Relaxed point defects in CuPSe (Pbcn)

Each is one defect in a periodic cell, named by the atoms that it adds and removes. Nearby atoms may have rearranged, and its site needn't be the most stable one. Unless it was free, the lattice is the bulk crystal's, which may come from another functional.

One interstitial P atom (Cu32P33Se32, charge -3), relaxed in r2SCAN:
97
Lattice="0 12.9938 0 -11.5927 6.4969 0 0 6.4969 12.3149" pbc="T T T"
Se -1.88 4.549 0.222
Se -1.914 11.072 0.167
Se -3.949 7.791 0.288
Se -3.931 14.28 0.275
Cu -9.802 17.286 0.286
P -0.104 1.046 0.384
P -5.685 4.282 0.399
P -0.122 7.537 0.407
Cu -9.827 10.815 0.446
P -5.691 10.766 0.399
Cu -7.588 7.553 0.475
Cu -7.558 14.018 0.507
Cu -1.797 10.733 2.547
Cu -1.738 4.24 2.611
P -11.412 20.417 2.644
Cu -4.015 7.484 2.694
P -5.9 10.755 2.706
P -11.444 13.985 2.697
Cu -3.988 14.058 2.7
P -5.941 17.253 2.682
Se -9.62 17.413 2.673
Se -7.669 7.766 2.865
Se -9.74 10.948 2.859
Se -7.669 14.203 2.888
Se -3.893 5.153 3.267
Se -1.866 8.434 3.275
Se -3.866 11.713 3.28
P -0.032 11.777 3.297
Se -1.797 14.93 3.31
P -0.119 5.438 3.488
P -5.651 8.702 3.507
Cu -7.6 11.872 3.528
Cu -9.789 15.158 3.524
P -5.689 15.202 3.503
Cu -7.587 18.44 3.503
Cu -9.815 8.6 3.614
P -11.182 18.681 5.386
Cu -4.003 5.323 5.632
Cu -1.867 8.446 5.632
Cu -4.021 12.029 5.629
Cu -1.614 15.162 5.71
P -5.885 8.75 5.801
P -11.46 11.932 5.804
P -6.012 15.259 5.815
Se -7.709 11.821 5.932
Se -9.75 14.994 5.923
Se -7.692 18.306 5.915
Se -9.522 8.662 5.98
P -1.602 12.5 6.03
Se -1.888 4.496 6.391
Se -3.992 7.604 6.382
Se -3.99 14.375 6.359
P -0.142 7.506 6.532
P -5.696 10.908 6.506
Cu -9.852 17.334 6.526
P -5.727 17.328 6.522
Se -2.374 10.477 6.7
Cu -9.773 10.887 6.66
Cu -7.653 14.115 6.674
P -11.505 20.571 6.687
Cu -7.534 20.609 6.668
Cu -4.043 7.583 8.791
P -5.929 10.822 8.809
P -11.491 14.058 8.834
Cu -4.017 14.113 8.773
P -5.979 17.307 8.804
Cu -1.83 17.339 8.805
Se -9.796 17.589 8.943
P -11.498 20.678 8.884
Cu -1.845 10.826 8.992
Se -9.724 11.061 9.042
Se -7.721 14.344 9.052
Se -7.686 20.81 9.059
Se -1.895 8.452 9.521
Se -3.977 11.821 9.522
Se -3.974 18.265 9.45
P -0.152 5.509 9.599
P -5.671 8.779 9.644
Cu -7.58 12.016 9.624
P -0.173 12.089 9.611
Se -1.94 15.066 9.577
P -5.68 15.27 9.6
Cu -9.867 15.281 9.673
Cu -7.649 18.466 9.65
Cu -9.794 21.739 9.752
Cu -4.072 18.455 11.84
Cu -1.792 8.698 11.908
Cu -4.039 11.962 11.9
P -5.927 15.201 11.947
P -11.477 18.491 11.911
P -11.489 24.98 11.888
Se -7.639 11.732 12.03
Cu -1.803 15.214 11.958
P -5.923 21.693 11.964
Se -9.706 14.986 12.066
Se -7.67 18.204 12.074
Se -9.69 21.427 12.123

One interstitial P atom (Cu32P33Se32, charge +2, atomic moments summing to 0.7 μB), loosely relaxed in r2SCAN:
97
Lattice="0 12.9938 0 -11.5927 6.4969 0 0 6.4969 12.3149" pbc="T T T"
Se -1.876 4.548 0.238
Se -3.943 7.757 0.231
Se -1.881 11.058 0.216
Se -3.922 14.298 0.239
P -0.132 1.06 0.393
P -5.684 4.286 0.382
P -0.094 7.545 0.368
Cu -9.811 10.789 0.441
P -5.699 10.779 0.391
Cu -7.582 14.037 0.447
Cu -9.81 17.305 0.448
Cu -7.597 7.527 0.475
Cu -1.751 4.306 2.639
Cu -4.008 7.508 2.641
Cu -1.745 10.763 2.603
Cu -3.993 14.051 2.648
P -5.925 10.752 2.683
P -11.451 14.058 2.663
P -5.929 17.273 2.68
P -11.468 20.531 2.703
Se -9.697 11.017 2.831
Se -7.691 14.254 2.838
Se -9.715 17.536 2.846
Se -7.687 7.763 2.86
Se -3.896 11.692 3.214
Se -3.908 5.195 3.3
Se -1.865 8.457 3.277
P -0.073 5.488 3.435
Se -1.864 14.982 3.351
P -5.693 15.204 3.433
Cu -9.807 8.706 3.523
P -5.674 8.684 3.464
Cu -7.573 11.945 3.506
P -0.115 11.958 3.46
Cu -9.8 15.22 3.516
Cu -7.579 18.443 3.534
Cu -3.956 11.563 5.553
Cu -3.981 5.447 5.678
Cu -1.797 8.711 5.667
P -11.299 12.095 5.702
P -6.014 15.176 5.733
P -5.942 8.629 5.761
Cu -1.884 15.186 5.805
P -11.435 18.475 5.754
Se -7.618 11.718 5.913
Se -9.71 15.062 5.926
Se -7.572 18.148 5.925
Se -9.705 21.495 5.931
Se -4.129 13.918 6.19
Se -1.713 4.682 6.295
Se -3.93 7.76 6.383
Se -1.815 11.013 6.411
P -0.095 7.613 6.512
P -5.692 10.697 6.543
P -0.094 14.044 6.528
Cu -9.746 10.835 6.602
Cu -7.656 14.046 6.634
P -5.533 17.197 6.621
Cu -9.754 17.372 6.632
Cu -7.604 20.466 6.603
P -3.184 15.798 7.617
Cu -4.081 14.005 8.728
Cu -4.013 7.6 8.782
P -5.952 10.787 8.84
Cu -1.788 10.805 8.808
P -11.476 14.071 8.83
Cu -1.847 17.382 8.759
P -11.408 20.508 8.826
P -5.931 17.296 8.88
Se -9.753 11.04 9.003
Se -7.727 14.292 9.021
Se -9.729 17.538 9.023
Se -7.684 20.784 8.997
Se -1.877 8.489 9.468
Se -3.935 11.727 9.46
Se -1.844 14.931 9.533
Se -3.961 18.303 9.53
P -0.125 5.516 9.63
P -5.689 8.734 9.635
P -0.127 11.965 9.642
Cu -7.613 11.969 9.669
Cu -9.836 15.223 9.714
P -5.741 15.223 9.67
Cu -7.597 18.474 9.69
Cu -9.803 21.711 9.688
Cu -1.785 8.724 11.868
Cu -4.014 11.93 11.856
P -11.466 18.459 11.937
Cu -4.033 18.462 11.922
P -5.919 21.695 11.938
P -11.466 24.975 11.934
P -5.94 15.185 11.959
Cu -1.819 15.233 12.019
Se -7.663 11.709 12.074
Se -9.72 14.965 12.103
Se -7.675 18.208 12.084
Se -9.698 21.481 12.08

One interstitial P atom (Cu32P33Se32, charge -2, atomic moments summing to 0.5 μB), relaxed in r2SCAN:
97
Lattice="0 12.9938 0 -11.5927 6.4969 0 0 6.4969 12.3149" pbc="T T T"
Se -1.871 4.558 0.217
Se -1.887 11.048 0.176
Se -3.936 7.814 0.256
Se -3.927 14.29 0.274
Cu -9.788 17.298 0.336
P -0.096 1.048 0.403
P -5.683 4.295 0.398
P -0.108 7.542 0.391
Cu -9.817 10.812 0.44
P -5.679 10.788 0.388
Cu -7.574 7.57 0.471
Cu -7.549 14.043 0.481
Cu -1.742 4.246 2.607
Cu -1.789 10.754 2.563
Cu -4.011 7.504 2.659
P -5.9 10.761 2.698
P -11.449 13.998 2.69
Cu -3.999 14.059 2.694
P -5.936 17.263 2.683
Se -9.64 17.444 2.72
P -11.414 20.455 2.668
Se -9.736 10.975 2.849
Se -7.669 7.777 2.862
Se -7.674 14.218 2.866
Se -3.893 5.172 3.257
Se -1.864 8.442 3.272
Se -3.874 11.718 3.277
P -0.049 11.829 3.34
Se -1.811 14.935 3.308
P -0.118 5.441 3.481
P -5.649 8.708 3.497
Cu -7.592 11.891 3.522
Cu -9.795 15.168 3.522
P -5.697 15.212 3.495
Cu -7.584 18.449 3.507
Cu -9.81 8.643 3.607
P -11.278 18.64 5.481
Cu -4.022 5.305 5.619
Cu -1.885 8.406 5.629
Cu -4.029 12.014 5.623
Cu -1.658 15.209 5.697
P -5.904 8.745 5.795
P -11.462 11.929 5.793
P -6.028 15.247 5.8
Se -7.723 11.782 5.925
Se -9.763 15.004 5.924
Se -7.695 18.299 5.919
Se -9.588 8.62 5.99
P -1.685 12.433 6.147
Se -4.008 14.376 6.34
Se -1.893 4.516 6.39
Se -4.03 7.574 6.383
P -0.142 7.501 6.529
P -5.7 10.896 6.512
Cu -9.843 17.346 6.546
P -5.737 17.308 6.522
Cu -7.671 14.087 6.645
P -11.574 20.572 6.648
Se -2.45 10.392 6.736
Cu -9.794 10.861 6.659
Cu -7.563 20.602 6.656
Cu -4.008 14.11 8.745
Cu -4.022 7.571 8.796
P -5.915 10.826 8.819
P -11.476 14.056 8.839
P -5.958 17.311 8.817
Cu -1.8 17.34 8.796
P -11.459 20.65 8.874
Cu -1.84 10.811 9.006
Se -9.717 11.061 9.039
Se -7.704 14.333 9.026
Se -9.767 17.58 8.957
Se -7.67 20.811 9.047
Se -1.875 8.429 9.546
Se -3.969 11.828 9.531
Se -1.897 15.04 9.508
Se -3.946 18.249 9.458
P -0.131 5.508 9.613
P -5.656 8.774 9.635
Cu -7.573 12.015 9.635
P -0.15 12.056 9.61
P -5.673 15.263 9.598
Cu -9.843 15.266 9.674
Cu -7.623 18.474 9.658
Cu -9.78 21.739 9.744
Cu -1.782 8.706 11.936
Cu -4.034 11.979 11.912
P -5.92 15.219 11.925
Cu -1.779 15.201 11.892
P -11.463 18.488 11.906
Cu -4.033 18.462 11.852
P -5.908 21.71 11.945
P -11.472 24.978 11.906
Se -7.64 11.741 12.04
Se -9.7 14.983 12.071
Se -7.664 18.219 12.077
Se -9.686 21.45 12.119

One interstitial Se atom (Cu32P32Se33, charge +2), loosely relaxed in r2SCAN:
97
Lattice="0 12.9938 0 -11.5927 6.4969 0 0 6.4969 12.3149" pbc="T T T"
Se -3.925 7.758 0.245
Se -1.868 11.017 0.216
Se -3.92 14.252 0.181
Se -1.874 4.515 0.253
P -0.085 1.021 0.355
P -5.668 4.271 0.377
P -0.094 7.525 0.391
P -5.675 10.772 0.382
Cu -7.563 14.025 0.442
Cu -9.788 17.271 0.445
Cu -7.572 7.517 0.451
Cu -9.792 10.78 0.503
Cu -1.787 10.753 2.609
Cu -4.045 13.984 2.563
P -11.449 20.472 2.649
Cu -1.776 4.284 2.653
Cu -4.008 7.513 2.65
P -5.922 10.76 2.678
P -11.457 14.032 2.675
P -5.922 17.243 2.678
Se -7.672 7.75 2.836
Se -7.669 14.232 2.833
Se -9.702 17.495 2.838
Se -9.735 10.983 2.907
Se -1.877 14.892 3.164
Se -3.909 5.188 3.297
Se -1.869 8.444 3.308
Se -3.912 11.69 3.285
P -0.114 11.897 3.439
P -5.666 15.178 3.447
P -0.126 5.477 3.46
Cu -9.804 8.641 3.52
P -5.68 8.701 3.457
Cu -7.589 11.926 3.522
Cu -9.78 15.175 3.509
Cu -7.573 18.434 3.503
Cu -1.882 14.682 5.473
Cu -4.092 5.521 5.63
P -5.956 8.765 5.744
Cu -1.757 8.807 5.677
Cu -4.062 11.923 5.66
P -11.436 12.288 5.714
P -5.921 15.193 5.746
P -11.487 18.376 5.731
Se -7.764 11.725 5.928
Se -9.572 15.154 5.909
Se -7.613 18.248 5.909
Se -9.598 21.347 5.902
Se -3.971 7.899 6.355
Se -1.912 11.078 6.412
Se -3.972 14.205 6.435
Cu -10.027 10.731 6.533
P -5.754 10.827 6.526
P -11.564 14.315 6.532
P -5.652 17.273 6.538
Cu -7.574 14.045 6.615
P -11.562 20.424 6.624
Se -1.929 5.608 6.66
Se -0.789 16.233 6.74
Cu -9.767 17.393 6.652
Cu -7.502 20.526 6.661
Cu -3.975 7.538 8.76
P -5.93 10.766 8.835
Cu -1.767 10.783 8.808
Cu -4.005 13.987 8.835
P -5.903 17.25 8.845
Cu -1.773 17.187 8.772
P -11.415 14.074 8.85
P -11.443 20.497 8.911
Se -9.704 11.019 8.983
Se -7.665 14.257 9.008
Se -9.708 17.527 9.039
Se -7.656 20.747 9.022
Se -3.898 18.197 9.444
Se -1.834 8.462 9.455
Se -3.914 11.682 9.469
P -0.081 5.471 9.637
P -5.653 8.702 9.609
Se -1.896 14.868 9.557
P -5.666 15.189 9.648
Cu -7.583 11.939 9.674
P -0.114 11.934 9.691
Cu -9.761 15.209 9.722
Cu -7.562 18.431 9.689
Cu -9.791 21.704 9.7
Cu -4.005 18.412 11.843
Cu -1.759 8.696 11.861
Cu -4.002 11.929 11.861
P -5.911 15.179 11.942
Cu -1.78 15.192 11.918
P -5.908 21.681 11.907
P -11.443 24.932 11.921
P -11.457 18.431 11.975
Se -7.655 11.696 12.078
Se -9.684 14.97 12.111
Se -7.662 18.19 12.085
Se -9.694 21.446 12.087

One interstitial Se atom (Cu32P32Se33, charge -2), loosely relaxed in r2SCAN:
97
Lattice="0 12.9938 0 -11.5927 6.4969 0 0 6.4969 12.3149" pbc="T T T"
Se -1.864 4.554 0.216
Se -1.877 11.173 0.25
Se -3.93 14.318 0.207
P -5.664 4.304 0.342
Se -3.961 7.809 0.265
P -0.099 1.076 0.397
Cu -7.597 7.58 0.449
P -0.115 7.579 0.402
P -5.684 10.815 0.381
Cu -7.579 14.064 0.434
Cu -9.777 17.3 0.43
Cu -9.814 10.871 0.473
Cu -1.739 4.3 2.608
Cu -1.788 10.756 2.623
Cu -3.99 14.032 2.619
Cu -4.025 7.542 2.674
P -5.937 10.785 2.691
P -11.436 14.035 2.672
P -5.92 17.249 2.654
P -11.444 20.484 2.691
Se -7.685 7.768 2.837
Se -7.643 14.225 2.829
Se -9.671 17.47 2.809
Se -9.732 11.018 2.884
Se -3.898 5.193 3.233
Se -1.856 8.447 3.301
Se -3.905 11.711 3.285
Se -1.851 14.963 3.276
P -0.083 11.865 3.438
P -0.123 5.503 3.463
Cu -9.812 8.68 3.524
P -5.694 8.732 3.477
Cu -9.756 15.157 3.527
P -5.654 15.198 3.457
Cu -7.563 18.44 3.5
Cu -7.59 11.921 3.6
Cu -4.103 5.429 5.553
Cu -1.774 14.87 5.622
Cu -1.758 8.722 5.682
Cu -4 11.904 5.676
P -11.504 12.14 5.728
P -11.373 18.187 5.663
P -6 8.765 5.762
P -5.904 15.163 5.767
Se -9.517 14.992 5.916
Se -7.607 18.236 5.911
Se -9.748 21.341 5.892
Se -7.742 11.644 5.993
Se -4.022 7.818 6.299
Se -1.864 11.003 6.376
P -0.093 13.704 6.447
Se -3.932 14.216 6.396
P -5.709 10.812 6.51
P -11.563 14.197 6.493
P -5.649 17.244 6.521
Se -1.988 5.646 6.562
Cu -7.506 13.946 6.619
Cu -9.671 17.237 6.648
Cu -7.618 20.563 6.606
Cu -10.405 10.543 6.74
Se -0.961 16.154 7.471
Cu -3.98 7.531 8.724
P -11.558 20.708 8.688
P -5.927 10.731 8.814
Cu -1.714 10.791 8.792
P -11.451 14.01 8.816
Cu -4.048 14.033 8.78
P -5.917 17.263 8.838
Se -9.723 11.054 9.027
Se -7.675 14.247 9.011
Se -9.71 17.463 9.023
Se -7.714 20.744 8.995
Se -1.847 8.463 9.424
Se -3.926 11.662 9.415
Se -3.884 18.173 9.432
P -5.673 8.672 9.575
Cu -7.572 11.93 9.646
P -0.082 12.022 9.626
P -5.684 15.209 9.626
Cu -1.843 16.862 9.58
Cu -7.596 18.423 9.63
P -0.133 5.439 9.714
Cu -9.805 15.152 9.693
Cu -9.824 21.693 9.659
Se -1.945 14.332 9.887
Cu -1.759 8.723 11.83
Cu -3.995 11.959 11.815
Cu -4.066 18.499 11.806
P -5.933 15.231 11.932
P -11.466 18.496 11.877
P -5.924 21.713 11.885
Cu -1.799 15.387 12.005
P -11.41 25.02 11.959
Se -7.645 11.746 12.061
Se -9.708 15.035 12.104
Se -7.664 18.229 12.057
Se -9.712 21.482 12.058

One interstitial Se atom (Cu32P32Se33, charge -4), loosely relaxed in r2SCAN:
97
Lattice="0 12.9938 0 -11.5927 6.4969 0 0 6.4969 12.3149" pbc="T T T"
Se -1.906 4.623 0.19
Se -4.018 7.957 0.23
Se -1.921 11.155 0.244
Se -3.992 14.356 0.192
P -5.723 4.467 0.31
P -0.154 1.1 0.411
P -0.129 7.607 0.388
Cu -9.802 10.913 0.448
Cu -7.607 14.164 0.416
Cu -9.821 17.372 0.448
Cu -7.571 7.679 0.495
P -5.701 10.856 0.541
P -6.003 17.409 2.535
Cu -1.813 4.462 2.591
Cu -4.059 7.645 2.615
Cu -4.089 14.167 2.624
Cu -1.82 10.905 2.652
P -11.454 14.085 2.683
P -11.477 20.618 2.713
P -5.945 10.934 2.802
Se -9.74 11.075 2.849
Se -7.716 14.373 2.786
Se -7.675 7.882 2.864
Se -9.75 17.597 2.855
Se -3.977 5.316 3.237
Se -1.875 8.526 3.229
Se -1.901 15.106 3.154
Se -3.918 11.866 3.384
P -5.735 15.406 3.438
P -0.118 5.53 3.479
P -5.681 8.83 3.504
P -0.148 12.038 3.515
Cu -7.645 12.092 3.546
Cu -9.817 15.262 3.536
Cu -7.615 18.542 3.535
Cu -9.812 8.745 3.617
Cu -1.672 15.517 5.426
Cu -4.096 5.354 5.635
Cu -1.777 8.424 5.595
P -5.909 15.056 5.631
P -5.881 8.717 5.782
Cu -3.775 11.732 5.772
P -11.398 11.887 5.787
P -11.446 18.455 5.798
Se -7.668 11.699 5.912
Se -9.74 14.999 5.941
Se -7.592 18.237 5.941
Se -9.565 21.302 5.934
Se -1.663 10.668 6.343
Se -1.891 4.62 6.4
Se -3.91 7.697 6.354
P -0.094 7.441 6.543
Cu -9.764 10.599 6.478
P -5.632 10.8 6.526
P -0.483 13.969 6.547
P -5.671 17.047 6.466
Se -2.738 13.751 6.646
Cu -7.698 14.056 6.616
Cu -9.727 17.361 6.626
Cu -7.481 20.545 6.627
Se -5.341 13.606 7.693
Cu -1.638 10.684 8.718
Cu -4.099 7.454 8.755
P -5.994 10.765 8.802
P -11.528 13.986 8.842
P -5.91 16.97 8.769
Cu -1.853 17.303 8.802
P -11.521 20.533 8.762
Se -9.785 10.935 8.936
Se -9.758 17.511 9.042
Se -7.691 20.61 9.024
Se -8.024 14.295 9.077
Se -1.948 8.356 9.458
Cu -3.679 13.559 9.46
P -5.72 14.849 9.542
Se -4.004 18.119 9.461
P -0.144 5.429 9.609
P -5.744 8.679 9.588
Se -3.854 11.19 9.619
Cu -7.709 11.926 9.602
P -0.14 12.001 9.623
Se -1.83 15.015 9.605
Cu -9.808 21.621 9.596
Cu -7.507 18.24 9.673
Cu -10.014 15.234 9.782
Cu -4.03 12.182 11.806
Cu -1.823 8.751 11.861
P -6.012 15.438 11.91
P -11.486 18.526 11.915
Cu -4.092 18.497 11.863
P -5.956 21.813 11.862
P -11.485 25.023 11.918
Se -7.724 11.864 12.019
Cu -1.797 15.323 11.988
Se -9.746 21.548 12.03
Se -7.651 18.316 12.102
Se -9.765 15.059 12.16

One interstitial Se atom (Cu32P32Se33, charge +1, atomic moments summing to 0.8 μB), loosely relaxed in r2SCAN:
97
Lattice="0 12.9938 0 -11.5927 6.4969 0 0 6.4969 12.3149" pbc="T T T"
Se -1.865 4.512 0.249
Se -1.866 11.038 0.217
Se -3.924 14.255 0.172
P -0.079 1.02 0.348
Se -3.932 7.755 0.254
P -5.668 4.27 0.375
P -0.101 7.528 0.405
P -5.674 10.771 0.382
Cu -7.563 14.03 0.441
Cu -9.785 17.267 0.44
Cu -7.568 7.522 0.451
Cu -9.787 10.784 0.495
Cu -1.772 10.758 2.612
Cu -4.047 13.979 2.559
P -11.445 20.476 2.642
Cu -1.766 4.287 2.655
Cu -4.004 7.519 2.662
P -5.923 10.759 2.681
P -11.451 14.029 2.684
P -5.921 17.242 2.677
Se -7.674 7.755 2.836
Se -7.665 14.232 2.833
Se -9.7 17.496 2.836
Se -9.731 10.989 2.898
Se -1.876 14.892 3.147
Se -3.905 5.187 3.293
Se -1.859 8.448 3.313
Se -3.906 11.685 3.278
P -0.103 11.91 3.446
P -5.661 15.179 3.445
P -0.118 5.479 3.467
Cu -9.807 8.649 3.519
P -5.679 8.704 3.46
Cu -7.585 11.923 3.535
Cu -9.776 15.175 3.512
Cu -7.571 18.435 3.501
Cu -1.922 14.59 5.446
Cu -4.097 5.523 5.624
P -5.954 8.762 5.749
Cu -1.747 8.808 5.69
Cu -4.041 11.909 5.652
P -11.419 12.284 5.717
P -5.927 15.191 5.745
P -11.452 18.401 5.742
Se -7.738 11.715 5.94
Se -9.556 15.155 5.913
Se -7.596 18.252 5.908
Se -9.62 21.387 5.91
Se -3.966 7.897 6.359
Se -1.888 11.088 6.41
Se -4.011 14.179 6.45
P -5.731 10.818 6.527
P -11.549 14.316 6.524
P -5.644 17.266 6.538
Se -1.914 5.61 6.625
Cu -10.054 10.747 6.575
Cu -7.571 14.032 6.615
Cu -9.739 17.4 6.65
P -11.58 20.449 6.605
Cu -7.522 20.54 6.644
Se -0.963 16.237 6.708
Cu -3.984 7.535 8.767
P -5.928 10.765 8.835
Cu -1.763 10.785 8.808
P -11.414 14.071 8.84
Cu -1.768 17.177 8.85
P -5.91 17.25 8.845
Cu -4.005 13.99 8.856
P -11.453 20.493 8.907
Se -9.715 11.014 8.986
Se -7.664 14.261 9.01
Se -9.706 17.525 9.039
Se -7.668 20.754 9.017
Se -1.834 8.462 9.443
Se -3.898 18.192 9.434
Se -3.911 11.674 9.47
P -0.089 5.472 9.631
P -5.659 8.702 9.603
Se -1.887 14.836 9.596
P -5.663 15.194 9.646
Cu -7.586 11.939 9.665
P -0.11 11.938 9.681
Cu -9.765 15.206 9.713
Cu -7.564 18.437 9.68
Cu -9.802 21.699 9.693
Cu -1.753 8.687 11.847
Cu -4.012 18.411 11.832
Cu -3.998 11.923 11.863
P -5.909 15.184 11.941
P -5.91 21.685 11.901
P -11.436 24.934 11.915
Cu -1.791 15.199 11.962
P -11.451 18.439 11.973
Se -7.651 11.699 12.075
Se -9.679 14.972 12.103
Se -7.655 18.194 12.081
Se -9.697 21.441 12.088

One interstitial Se atom (Cu32P32Se33, charge -1, atomic moments summing to 0.6 μB), loosely relaxed in r2SCAN:
97
Lattice="0 12.9938 0 -11.5927 6.4969 0 0 6.4969 12.3149" pbc="T T T"
Se -1.858 4.554 0.213
Se -3.935 7.812 0.238
Se -3.929 14.311 0.209
Se -1.873 11.146 0.265
P -0.094 1.071 0.402
P -5.671 4.302 0.352
P -0.11 7.59 0.387
P -5.677 10.807 0.38
Cu -7.576 14.057 0.439
Cu -9.774 17.3 0.445
Cu -7.584 7.574 0.452
Cu -9.804 10.856 0.475
Cu -1.742 4.308 2.614
Cu -1.78 10.772 2.643
Cu -3.995 14.031 2.614
Cu -4.013 7.545 2.651
P -5.934 10.783 2.69
P -11.441 14.055 2.66
P -5.921 17.256 2.66
P -11.446 20.494 2.696
Se -7.684 7.771 2.841
Se -7.649 14.228 2.832
Se -9.683 17.487 2.829
Se -9.725 11.022 2.882
Se -3.901 5.2 3.246
Se -1.859 8.456 3.301
Se -3.907 11.712 3.278
Se -1.856 14.962 3.273
P -0.111 5.516 3.441
Cu -9.813 8.688 3.532
P -5.685 8.726 3.464
P -0.088 11.892 3.468
Cu -9.76 15.17 3.516
P -5.656 15.2 3.451
Cu -7.566 18.443 3.501
Cu -7.585 11.925 3.596
Cu -4.112 5.483 5.572
Cu -1.817 14.83 5.608
Cu -1.767 8.727 5.693
Cu -4.008 11.893 5.659
P -11.452 12.186 5.695
P -11.389 18.258 5.713
P -5.986 8.753 5.752
P -5.921 15.171 5.755
Se -9.53 15.03 5.91
Se -7.605 18.234 5.91
Se -9.741 21.367 5.914
Se -7.735 11.635 5.988
Se -4.006 7.842 6.342
Se -1.87 11.02 6.385
Se -3.974 14.189 6.389
Se -1.952 5.63 6.538
P -5.704 10.803 6.509
P -0.089 13.792 6.513
P -11.556 14.228 6.497
P -5.644 17.251 6.526
Cu -7.528 13.949 6.604
Cu -9.687 17.27 6.648
Cu -7.602 20.555 6.603
Cu -10.41 10.552 6.731
Se -1.121 16.304 7.287
Cu -3.984 7.518 8.767
P -5.933 10.722 8.816
Cu -1.739 10.776 8.791
P -11.456 13.994 8.831
Cu -4.075 13.987 8.763
P -5.913 17.255 8.839
P -11.478 20.518 8.768
Se -9.741 11.03 9.02
Se -7.676 14.234 9.001
Se -9.689 17.442 9.03
Se -7.705 20.743 8.993
Se -1.845 8.453 9.439
Se -3.935 11.646 9.437
Se -3.881 18.16 9.439
Cu -1.827 16.857 9.528
P -5.676 8.669 9.591
Cu -7.586 11.914 9.645
P -0.073 11.952 9.627
P -5.684 15.195 9.621
Cu -7.58 18.43 9.645
P -0.134 5.424 9.731
Cu -9.805 15.13 9.701
Cu -9.829 21.689 9.652
Se -1.927 14.365 9.785
Cu -1.759 8.715 11.847
Cu -4.001 11.959 11.838
Cu -4.046 18.488 11.819
P -5.921 15.222 11.926
Cu -1.781 15.372 11.936
P -11.456 18.498 11.909
P -5.922 21.71 11.895
P -11.417 25.005 11.975
Se -7.649 11.744 12.062
Se -9.701 15.024 12.111
Se -7.657 18.225 12.064
Se -9.703 21.483 12.057

One interstitial Se atom (Cu32P32Se33, charge -3, atomic moments summing to 0.6 μB), loosely relaxed in r2SCAN:
97
Lattice="0 12.9938 0 -11.5927 6.4969 0 0 6.4969 12.3149" pbc="T T T"
Se -1.906 4.615 0.203
Se -4.014 7.955 0.246
Se -1.919 11.153 0.235
Se -3.991 14.352 0.184
P -5.723 4.449 0.332
P -0.159 1.087 0.4
P -0.129 7.601 0.381
Cu -9.815 10.895 0.442
Cu -7.609 14.156 0.406
Cu -9.825 17.365 0.446
Cu -7.619 7.628 0.517
P -5.712 10.861 0.49
Cu -1.812 4.434 2.608
Cu -4.063 7.619 2.635
Cu -1.824 10.877 2.642
Cu -4.106 14.16 2.604
P -6.012 17.401 2.551
P -11.461 14.082 2.682
P -11.493 20.605 2.698
P -5.952 10.906 2.764
Se -9.743 11.072 2.847
Se -7.723 14.352 2.78
Se -7.711 7.864 2.885
Se -9.768 17.583 2.853
Se -3.977 5.296 3.242
Se -1.884 8.513 3.232
Se -1.91 15.079 3.16
Se -3.93 11.85 3.332
P -5.75 15.393 3.43
P -0.124 5.525 3.474
P -5.699 8.811 3.49
P -0.164 12.024 3.504
Cu -7.637 12.067 3.537
Cu -9.817 15.249 3.538
Cu -7.639 18.522 3.53
Cu -9.84 8.752 3.594
Cu -1.611 15.491 5.44
Cu -4.08 5.382 5.64
Cu -1.786 8.421 5.606
P -5.92 15.106 5.629
Cu -3.781 11.767 5.709
P -5.919 8.723 5.764
P -11.401 11.899 5.778
P -11.476 18.431 5.795
Se -7.659 11.701 5.911
Se -9.712 14.986 5.943
Se -7.623 18.242 5.933
Se -9.657 21.317 5.931
Se -1.703 10.673 6.337
Se -1.877 4.613 6.397
Se -3.946 7.714 6.366
P -0.082 7.451 6.534
Cu -9.758 10.631 6.501
P -5.614 10.806 6.496
P -5.677 17.097 6.453
Se -2.797 13.792 6.607
Cu -7.648 14.041 6.636
P -0.376 13.979 6.565
Cu -9.75 17.337 6.607
Cu -7.53 20.548 6.621
Se -5.2 13.606 7.622
Cu -1.655 10.692 8.714
Cu -4.065 7.499 8.773
P -5.945 10.772 8.78
P -11.481 13.963 8.831
P -5.896 17.065 8.772
Cu -1.832 17.26 8.809
P -11.539 20.533 8.797
Se -9.742 10.96 8.937
Se -9.743 17.514 9.025
Se -7.698 20.645 9.013
Se -7.872 14.303 9.084
Se -3.967 18.16 9.446
Se -1.887 8.373 9.456
P -0.132 5.41 9.605
P -5.732 8.699 9.594
Se -3.845 11.198 9.645
Cu -7.642 11.934 9.594
P -0.138 11.984 9.615
Se -1.893 14.968 9.592
Cu -9.824 21.642 9.602
Cu -3.889 13.609 9.717
P -5.702 15.008 9.665
Cu -7.516 18.299 9.656
Cu -9.945 15.22 9.753
Cu -4.084 18.495 11.84
Cu -1.82 8.752 11.862
Cu -4.022 12.151 11.873
P -11.489 18.523 11.911
P -5.957 21.805 11.862
P -11.485 25.014 11.911
Se -7.718 11.835 12.013
Cu -1.781 15.329 11.961
P -6.042 15.384 11.978
Se -9.75 21.547 12.028
Se -9.766 15.044 12.138
Se -7.671 18.312 12.083
